Relaxed structures: amorphous Zr63Hf25Lu12 oxynitride with 50% N

A learned potential made each cell by melting and quenching, and DFT then relaxed it at 0 K.

A cell of the glass, with its volume free (Hf10Lu5N31O31Zr25), relaxed in r2SCAN+rVV10:
102
Lattice="11.0206 0 0 0 11.0206 0 0 0 11.0206" pbc="T T T"
O 5.709 4.793 0.243
O 9.937 8.278 0.156
Zr 2.151 9.778 0.18
N 8.038 2.248 0.252
N 2.278 7.677 0.337
N 0.308 10.973 0.333
Zr 6.598 0.705 0.355
O 2.668 5.01 0.405
O 2.404 2.375 0.862
Hf 9.26 3.813 0.908
N 5.204 2.168 1.138
Zr 0.337 7.083 1.099
Zr 6.671 6.244 1.396
N 3.451 10.654 1.402
O 5.242 7.767 1.497
Zr 8.734 9.076 1.689
Zr 1.144 3.804 1.83
N 10.556 5.378 1.782
Zr 3.512 6.609 1.803
O 6.675 10.449 2.124
Hf 10.885 0.632 2.25
N 10.399 2.621 2.275
Zr 3.602 1.479 2.401
N 7.965 4.704 2.359
Hf 6.255 3.296 2.524
O 7.807 7.541 2.572
Zr 4.659 9.472 2.606
N 10.451 8.063 2.75
O 2.139 5.387 2.773
N 9.307 10.58 3.026
N 5.05 5.273 3.071
N 3.111 8.141 3.074
O 7.518 1.89 3.391
Hf 9.285 6.292 3.423
N 2.083 2.661 3.503
O 0.912 10.644 3.663
N 4.811 2.61 3.824
O 3.738 0.05 3.995
Lu 9.262 3.048 4.147
Hf 7.438 10.939 4.064
Zr 3.272 4.288 4.151
O 5.884 9.591 4.361
Zr 10.45 9.354 4.495
O 10.122 4.955 4.854
O 7.716 6.313 5.037
Hf 2.671 7.801 4.975
Lu 1.902 0.917 5.079
O 10.664 1.84 5.14
Zr 5.79 5.722 5.104
O 9.741 7.504 5.122
O 2.022 5.874 5.222
O 7.177 3.842 5.369
O 4.506 7.171 5.491
O 8.596 9.783 5.584
Zr 5.495 2.551 5.71
O 0.847 8.22 5.822
Hf 4.753 10.617 5.787
N 6.683 0.732 5.861
N 4.387 4.327 5.962
Zr 0.204 6.178 6.14
N 3.229 9.36 6.293
O 0.603 10.842 6.514
N 3.892 1.372 6.592
Zr 8.211 7.797 6.609
Zr 8.101 4.789 6.951
Zr 10.52 1.595 7.156
N 6.506 6.556 7.337
N 9.493 6.317 7.463
Zr 4.558 7.931 7.452
N 9.428 3.345 7.616
Zr 7.46 10.847 7.574
Lu 2.996 3.506 7.659
O 1.239 5.071 7.665
Zr 1.565 9.457 7.679
N 5.651 9.682 7.669
O 2.459 7.549 7.983
N 0.959 2.427 8.263
O 6.864 4.028 8.413
N 9.27 0.661 8.529
N 8.233 8.917 8.513
Lu 4.4 0.432 8.819
O 10.99 8.843 8.785
Zr 10.907 4.248 8.967
N 6.596 1.099 9.06
N 3.942 4.882 9.095
Zr 8.069 2.499 9.235
Hf 5.863 5.689 9.285
N 2.316 10.624 9.306
N 3.403 2.223 9.462
N 4.721 7.464 9.462
Hf 2.57 6.402 9.627
Lu 9.316 6.941 9.573
Zr 6.427 8.746 9.784
Zr 9.8 10.107 9.76
Hf 1.544 1.584 10.046
O 9.104 4.664 10.038
O 0.427 6.135 10.016
O 5.346 10.286 10.525
N 7.282 6.938 10.57
O 0.252 3.257 10.77
Zr 4.01 3.558 10.844
O 8.072 10.081 10.987

A cell of the glass, with its volume free (Hf10Lu5N31O31Zr25), relaxed in r2SCAN+rVV10:
102
Lattice="10.9948 0 0 0 10.9948 0 0 0 10.9948" pbc="T T T"
N 1.151 6.112 0.042
Hf 6.76 8.375 0.298
Zr 2.682 8.115 0.429
O 6.786 4.503 0.514
Lu 0.507 0.12 0.588
O 6.989 1.456 0.626
O 8.795 7.882 0.631
O 4.389 3.777 0.744
O 3.857 6.277 0.756
N 0.445 8.789 0.776
Zr 4.738 10.75 0.826
O 9.339 10.693 0.984
O 2.711 10.138 1.181
N 10.319 4.303 1.415
Lu 8.459 5.648 1.453
Hf 2.943 2.767 1.815
O 6.421 7.047 1.816
Hf 5.435 5.163 1.983
O 6.348 9.827 1.955
Zr 0.719 5.834 2.13
O 1.327 1.383 2.167
Zr 7.83 0.586 2.348
O 4.011 1.084 2.267
Zr 9.982 8.948 2.375
O 9.134 2.078 2.782
N 1.838 4.142 2.904
N 10.021 6.923 2.894
Lu 0.041 2.935 3.2
N 7.215 4.782 3.208
Zr 2.531 10.777 3.227
O 4.393 3.676 3.322
N 2.064 6.824 3.308
Zr 5.487 8.307 3.433
N 6.64 1.497 3.74
N 8.84 10.304 3.655
N 0.625 9.824 3.763
N 4.825 6.294 3.864
N 3.585 9.143 3.935
Zr 8.097 3.206 4.153
Zr 3.005 5.244 4.26
N 9.945 4.3 4.67
Hf 5.05 2.272 4.779
Zr 1.527 8.099 4.78
N 3.444 0.781 4.861
Zr 9.497 6.397 4.88
N 7.593 7.214 4.893
O 0.548 1.739 5.043
Hf 6.37 5.645 5.014
N 5.99 9.385 5.07
Zr 10.315 10.963 5.051
Zr 7.255 0.027 5.243
O 8.658 1.652 5.693
N 6.42 3.648 5.749
O 2.193 6.027 5.95
Zr 4.2 10.022 5.893
O 3.511 3.388 6.035
N 10.818 7.618 5.979
Zr 2.246 1.701 6.234
N 8.585 9.888 6.288
N 5.923 1.04 6.531
O 2.553 8.727 6.548
Zr 6.971 8.248 6.659
Lu 10.62 4.046 6.836
O 8.92 5.303 7.01
N 0.377 10.673 6.977
N 6.019 6.332 7.141
Hf 7.43 2.493 7.233
Hf 9.941 8.952 7.408
Zr 4.83 4.515 7.542
N 3.274 0.434 7.685
N 5.241 9.102 7.669
Zr 1.742 6.695 7.84
O 1.22 2.483 7.915
O 9.457 2.628 7.931
O 8.433 7.793 8.122
Zr 2.015 9.865 8.229
Hf 10.722 1.118 8.427
O 0.623 5.163 8.438
Lu 5.498 0.076 8.568
N 6.652 3.999 8.598
Zr 7.77 5.764 8.601
N 3.555 5.924 8.558
O 0.302 8.135 8.742
O 7.107 1.523 9.026
Hf 4.735 7.654 8.991
O 9.586 10.508 9.019
N 4.111 3.451 9.148
Hf 2.856 1.899 9.407
N 2.696 8.256 9.372
O 1.321 0.313 9.626
O 6.5 6.986 9.875
O 9.303 5.588 10.149
O 6.959 10.067 10.126
Zr 8.355 0.49 10.318
N 4.488 1.071 10.321
Zr 5.923 2.978 10.349
O 10.206 1.829 10.385
Zr 3.046 4.934 10.41
Zr 10.551 7.43 10.472
Zr 10.848 3.983 10.558
N 1.88 3.145 10.885
N 4.702 8.803 10.961

A cell of the glass, with its volume free (Hf10Lu5N31O31Zr25), relaxed in r2SCAN+rVV10:
102
Lattice="11.0007 0 0 0 11.0007 0 0 0 11.0007" pbc="T T T"
N 5.378 4.126 0.205
Zr 9.429 0.769 0.292
N 2.44 2.724 0.58
N 5.292 1.018 0.666
N 10.886 4.679 0.68
N 1.851 0.154 0.78
N 9.273 7.032 0.842
N 3.851 8.965 0.79
N 6.43 6.974 0.869
O 9.632 9.776 0.881
O 0.975 8.231 0.99
Zr 3.622 4.322 1.119
O 6.985 9.865 1.27
N 8.095 1.916 1.517
Hf 0.557 2.836 1.483
Zr 3.431 1.09 1.736
N 3.75 6.34 1.717
Lu 8.55 4.379 1.956
Zr 0.094 6.361 1.986
O 10.476 1.027 2.135
Zr 8.318 8.552 2.093
Lu 0.363 10.127 2.373
Zr 6.408 0.482 2.547
Zr 3.059 8.123 2.569
O 4.18 3.098 2.732
Zr 5.613 6.41 2.666
O 10.034 3.243 2.954
O 1.317 4.409 2.96
N 9.601 5.889 3.344
O 2.145 1.539 3.423
O 6.879 4.925 3.355
N 4.578 10.933 3.377
O 1.38 7.157 3.476
O 7.075 7.706 3.541
O 9.902 8.875 3.455
Hf 8.977 1.564 3.609
O 6.911 2.187 3.685
O 2 9.72 3.741
N 7.734 10.569 3.957
N 4.429 7.689 4.079
Hf 2.643 3.374 4.205
Hf 10.567 4.402 4.56
O 4.169 4.817 4.619
O 10.36 0.555 4.774
Hf 5.862 3.453 4.774
Zr 8.07 6.342 4.815
Zr 3.174 0.233 4.851
Lu 5.896 9.228 4.878
O 9.19 2.992 5.19
Zr 1.355 8.301 5.262
Zr 9.195 9.8 5.431
N 1.024 3.449 5.596
N 3.643 2.285 5.755
O 6.693 5.14 5.879
Zr 4.048 6.415 5.874
O 9.573 5.547 5.993
N 7.929 8.056 6.14
O 4.719 10.749 6.144
O 2.366 9.833 6.348
N 6.54 2.469 6.423
N 10.774 8.738 6.373
Zr 10.337 1.858 6.546
N 2.18 6.875 6.48
O 5.059 8.049 6.703
N 9.321 0.102 7.157
Hf 2.177 3.237 7.296
Hf 4.905 1.663 7.385
O 3.639 5.01 7.506
Lu 9.808 7.067 7.494
Zr 7.525 4.158 7.605
Lu 0.694 10.346 7.742
N 0.983 1.602 7.823
Zr 4.133 9.632 7.94
O 9.088 2.742 7.988
Zr 6.728 7.747 8.01
Zr 7.698 1.03 8.102
N 5.817 0.015 8.348
Zr 2.093 6.3 8.533
O 1.027 4.456 8.601
O 9.055 5.263 8.664
N 6.333 5.822 8.706
N 3.541 2.581 8.777
N 6.373 2.921 8.867
O 0.288 7.102 9.119
N 2.799 10.734 9.062
Hf 4.79 4.302 9.202
N 8.486 7.875 9.212
O 2.974 8.016 9.219
N 5.519 8.654 9.409
O 0.223 9.904 9.734
Hf 1.966 1.526 9.845
Zr 10.332 4.039 9.795
N 7.757 0.654 10.097
O 3.337 5.559 10.126
Zr 7.737 6.197 10.439
Zr 10.137 8.295 10.41
Zr 6.029 10.423 10.458
N 10.843 2.133 10.559
Hf 2.175 9.506 10.649
O 8.246 4.198 10.838
Zr 4.523 7.317 10.788
Zr 6.699 2.507 10.968

A cell of the glass, with its volume free (Hf10Lu4N30O31Zr25), relaxed in r2SCAN+rVV10:
100
Lattice="11.0536 0 0 0 11.0536 0 0 0 11.0536" pbc="T T T"
O 0.751 6.862 0.016
O 7.685 0.753 0.062
O 6.697 8.803 0.401
O 9.596 5.658 0.536
Hf 3.961 1.314 0.577
O 7.753 3.236 0.746
N 5.925 5.584 0.997
Hf 0.743 0.184 1.141
Zr 0.512 4.726 1.201
Zr 10.133 7.786 1.299
N 4.886 10.756 1.347
N 2.119 1.627 1.397
Zr 9.105 1.679 1.382
N 0.885 9.233 1.436
Zr 2.256 7.594 1.512
Hf 6.862 10.621 1.54
O 4.321 8.231 1.632
O 2.922 5.606 1.813
O 4.407 2.767 2.014
Hf 8.269 4.756 1.981
Zr 6.473 7.394 2.021
N 9.977 3.488 2.091
N 8.391 6.856 2.393
Zr 4.845 4.817 2.552
N 0.342 6.551 2.557
N 10.567 0.53 2.709
N 7.75 0.999 2.853
O 1.293 3.87 2.955
N 6.465 9.303 3.136
Zr 2.678 2.339 3.222
Hf 4.273 9.516 3.234
O 9.771 8.771 3.263
O 6.653 3.999 3.422
O 3.437 0.327 3.661
N 5.6 6.474 3.719
N 2.556 8.301 3.675
Lu 0.596 9.549 3.76
O 8.95 4.886 3.988
Zr 10.618 3.404 4.129
Lu 1.897 5.852 4.059
Hf 9.955 6.765 4.121
Hf 9.142 0.197 4.227
O 3.476 4.218 4.18
Lu 6.983 2.347 4.739
O 1.282 2.078 4.828
Zr 7.075 5.576 4.902
O 0.115 5.122 5.032
Zr 6.797 8.867 5.091
N 9.407 1.934 5.27
O 8.305 7.238 5.414
N 0.378 7.783 5.422
N 4.726 9.337 5.367
O 10.558 10.504 5.483
O 7.431 10.748 5.574
Zr 4.015 0.319 5.683
N 5.016 2.279 5.756
Zr 2.321 8.372 5.862
O 3.023 6.349 6.003
Hf 4.024 4.53 6.07
N 2.143 10.611 6.2
Zr 0.481 0.986 6.347
N 7.689 4.019 6.325
N 5.678 5.668 6.525
O 6.738 8.623 7.229
Zr 8.872 2.758 7.311
Zr 10.285 7.414 7.311
O 11.031 2.789 7.423
Lu 4.879 7.564 7.354
N 3.124 3.36 7.506
N 4.42 0.303 7.745
Zr 6.617 10.752 7.694
Zr 4.842 2.353 7.954
N 2.989 8.504 8.012
N 7.23 1.602 8.075
Zr 7.091 5.255 8.1
N 0.322 5.883 8.134
Hf 2.57 10.466 8.31
O 0.667 0.3 8.388
Zr 1.369 4.067 8.434
O 8.522 10.004 8.454
N 8.67 6.724 8.606
N 0.216 8.627 8.561
N 8.553 3.877 9.068
N 5.74 4.106 9.207
O 2.912 5.492 9.202
Zr 1.737 7.21 9.25
N 5.858 6.944 9.253
O 5.915 9.807 9.354
Zr 10.222 10.18 9.412
Zr 7.531 8.312 9.452
Hf 9.904 5.273 9.654
Zr 7.063 2.567 10.03
O 5.058 1.838 10.08
Zr 4.76 5.608 10.249
N 0.496 4.05 10.289
O 3.114 10.708 10.351
O 3.243 7.67 10.656
O 9.285 8.786 10.718
Zr 4.584 9.251 10.791
O 10.369 0.625 10.909

A cell of the glass, with its volume free (Hf10Lu5N31O31Zr25), relaxed in r2SCAN+rVV10:
102
Lattice="11.066 0 0 0 11.066 0 0 0 11.066" pbc="T T T"
N 10.63 4.766 0.049
O 8.423 6.834 0.039
N 3.369 8.858 0.121
Lu 6.898 5.352 0.222
Zr 4.077 6.955 0.165
Zr 9.724 3.011 0.662
Zr 4.383 3.25 0.781
O 5.963 7.44 0.828
O 0.872 10.643 0.802
N 6.273 10.257 0.862
Zr 1.324 5.356 1.058
Zr 1.642 1.696 1.216
N 7.694 3.398 1.188
O 8.974 0.956 1.4
Hf 6.944 1.193 1.388
O 3.46 0.645 1.451
Hf 1.885 8.952 1.544
Hf 9.957 9.94 1.586
N 2.431 3.689 1.731
O 5.224 4.907 1.849
N 0.072 8.077 1.82
Lu 9.419 6.685 1.89
O 2.714 6.791 1.95
N 8.392 8.718 1.979
O 10.773 2.642 2.319
O 5.35 2.287 2.418
Zr 6.417 8.94 2.704
O 0.281 5.32 2.849
Hf 6.837 4.054 3.197
O 7.307 0.591 3.288
N 1.932 1.475 3.383
Zr 4.009 0.974 3.549
N 8.065 5.709 3.486
N 2.275 9.225 3.489
N 10.363 10.772 3.483
Lu 3.982 5.662 3.55
O 5.069 10.295 3.642
Zr 9.237 1.511 3.653
Hf 1.197 3.478 3.732
Lu 1.006 7.214 3.85
N 5.274 7.577 3.854
Hf 1.202 10.857 4.365
N 8.039 3.074 4.513
O 7.552 9.191 4.546
N 2.793 4.085 4.819
N 5.644 4.835 4.759
Zr 3.806 8.798 4.936
O 10.782 2.771 4.959
Hf 6.705 6.566 5.027
O 5.336 1.646 5.054
Zr 9.368 4.766 5.147
O 2.809 6.905 5.066
O 0.004 8.551 5.16
Zr 9.402 9.812 5.19
O 3.167 10.925 5.292
Zr 6.519 10.959 5.291
N 0.121 5.725 5.401
N 8.656 0.628 5.626
Zr 4.453 3.336 6.062
O 5.455 9.444 6.113
N 0.624 0.233 6.248
N 8.57 6.357 6.178
Zr 1.945 5.364 6.419
Hf 7.614 2.437 6.471
Hf 10.513 7.294 6.688
O 9.213 3.428 6.977
O 6.031 6.847 7.034
Zr 10.853 2.007 7.052
O 3.13 8.917 7.085
N 9.194 8.959 7.138
Zr 2.466 11.028 7.35
N 6.824 0.524 7.412
N 3.531 1.818 7.353
N 6.044 3.409 7.46
N 3.504 4.563 7.582
N 1.191 6.841 7.728
N 0.78 3.921 7.885
Zr 7.91 7.042 8.086
Zr 5.175 8.972 8.064
Zr 8.378 10.41 8.265
Zr 5.206 5.377 8.381
O 9.742 0.928 8.477
O 1.244 1.304 8.526
Lu 5.362 1.527 8.61
O 9.805 6.553 8.591
Zr 2.471 2.999 8.668
Zr 2.332 7.997 8.939
N 7.076 8.824 8.965
O 1.325 9.796 8.98
N 4.302 10.607 8.986
N 4.338 7.277 9.134
Hf 0.269 5.474 9.214
O 7.115 5.528 9.176
Zr 0.012 0.021 9.827
N 1.904 6.299 10.346
O 4.831 4.748 10.407
N 9.333 10.013 10.456
O 2.916 2.374 10.582
O 5.567 1.682 10.849
O 0.104 1.82 10.858
Zr 7.641 8.74 10.988
Zr 4.442 10.633 11.033

A cell of the glass, with its volume free (Hf10Lu5N31O31Zr25), relaxed in r2SCAN+rVV10:
102
Lattice="11.0408 0 0 0 11.0408 0 0 0 11.0408" pbc="T T T"
N 8.397 6.641 0.093
N 4.865 10.886 0.122
Zr 0.516 0.468 0.214
N 6.584 3.199 0.193
N 2.423 1.336 0.344
Hf 1.852 3.362 0.26
Hf 4.027 6.437 0.354
O 7.708 0.898 0.532
N 10.846 2.303 0.592
N 3.818 4.319 0.641
Hf 9.108 8.477 0.801
Zr 5.843 9.15 0.798
O 9.038 4.35 1.071
O 0.661 4.87 1.134
Zr 7.194 5.332 1.21
Lu 1.297 8.458 1.314
Hf 3.499 0.169 1.689
O 2.708 6.949 1.742
O 5.582 7.002 1.744
O 7.59 9.086 2.101
O 1.359 10.551 2.077
Zr 6.899 1.924 2.17
N 4.298 9.408 2.315
Zr 10.466 3.356 2.435
N 10.474 7.866 2.37
N 4.61 1.692 2.51
Hf 4.083 3.697 2.66
O 6.173 3.898 2.765
O 2.047 3.563 2.94
O 7.946 5.906 3.13
N 8.564 2.624 3.178
Lu 1.629 5.71 3.273
Zr 4.391 7.785 3.452
O 10.578 5.016 3.636
O 4.016 5.54 3.643
O 6.63 0.506 3.685
N 0.131 1.938 3.876
Zr 9.614 6.894 3.857
Hf 0.672 10.953 3.945
Hf 7.574 9.782 3.983
N 9.561 10.584 4.019
O 2.481 7.654 4.259
Lu 7.485 4.247 4.392
Zr 4.556 1.114 4.536
N 2.582 0.456 4.763
Zr 9.331 1.463 4.822
O 5.782 8.705 4.753
N 3.944 3.029 5.087
Zr 1.612 2.854 5.194
N 8.453 8.234 5.163
O 2.002 4.959 5.386
O 0.698 9.441 5.437
O 6.121 5.526 5.532
O 10.757 6.81 5.572
Zr 4.1 5.079 5.707
O 8.367 3.035 6.016
Zr 1.56 7.53 6.113
Hf 9.714 9.674 6.082
N 10.928 0.723 6.298
N 5.7 1.264 6.285
Zr 6.916 7.272 6.269
N 8.01 10.906 6.282
O 0.172 3.613 6.656
Zr 1.719 10.928 6.796
N 3.404 6.684 6.898
O 2.25 2.014 7.062
Zr 6.016 10.352 7.132
Lu 9.972 5.39 7.338
Hf 7.657 1.768 7.431
Zr 4.299 2.203 7.418
N 2.049 8.94 7.651
O 4.163 4.241 7.786
N 8.075 6.565 7.776
N 5.872 8.315 7.751
O 3.95 10.953 7.806
O 0.669 6.513 7.956
O 9.978 9.299 8.084
Zr 0.179 2.323 8.249
Zr 2.238 5.223 8.305
Zr 3.808 8.007 8.431
O 6.376 2.866 8.52
N 6.829 0.131 8.732
N 9.246 1.485 8.795
N 1.062 0.368 9.009
N 9.915 4.306 9.29
Zr 0.689 8.884 9.289
Zr 8.843 10.466 9.346
N 1.637 3.563 9.358
Zr 7.082 7.307 9.436
O 4.301 1.994 9.544
N 3.024 6.459 9.633
Zr 3.055 0.142 9.729
Zr 5.167 3.942 9.945
Hf 6.123 1.158 10.285
O 5.957 5.739 10.414
O 5.003 8.056 10.351
N 7.599 9.095 10.397
Lu 8.88 2.772 10.56
N 2.229 9.466 10.594
O 0.083 7.468 10.694
Zr 10.244 5.577 10.836
N 10.236 9.939 10.843
